Relaxed surfaces of SrAl4 (I4/mmm)

Miller indices refer to the conventional cell with roughly a = 4.4 Å, c = 11.2 Å. A slab's termination, or an adsorbate's site, needn't be the most stable one. Unless it was free, the lattice is the bulk crystal's, which may come from another functional.

A (001) slab with Sr beyond the crystal's formula (Al8Sr3), relaxed in r2SCAN:
11
Lattice="4.4498 0 0 0 4.4498 0 0 0 26.6096" pbc="T T F"
Sr 0 0 7.938
Al 2.225 2.225 8.882
Al 2.225 0 10.493
Al 0 2.225 10.493
Al 0 0 11.988
Sr 2.225 2.225 13.305
Al 0 0 14.622
Al 2.225 0 16.117
Al 0 2.225 16.117
Al 2.225 2.225 17.727
Sr 0 0 18.672

A (001) slab with Al2Sr3 beyond the crystal's formula (Al14Sr6), relaxed in r2SCAN:
20
Lattice="6.2929 0 0 0 6.2929 0 0 0 26.6096" pbc="T T F"
Sr 0 0 7.99
Sr 3.146 3.146 7.99
Al 0 3.146 8.96
Al 1.673 1.474 10.465
Al 4.62 1.474 10.465
Al 1.673 4.819 10.465
Al 4.62 4.819 10.465
Al 0 0 11.972
Al 3.146 3.146 11.972
Sr 3.146 0 13.305
Sr 0 3.146 13.305
Al 0 0 14.637
Al 3.146 3.146 14.637
Al 1.673 1.474 16.145
Al 4.62 1.474 16.145
Al 1.673 4.819 16.145
Al 4.62 4.819 16.145
Al 0 3.146 17.65
Sr 0 0 18.619
Sr 3.146 3.146 18.619
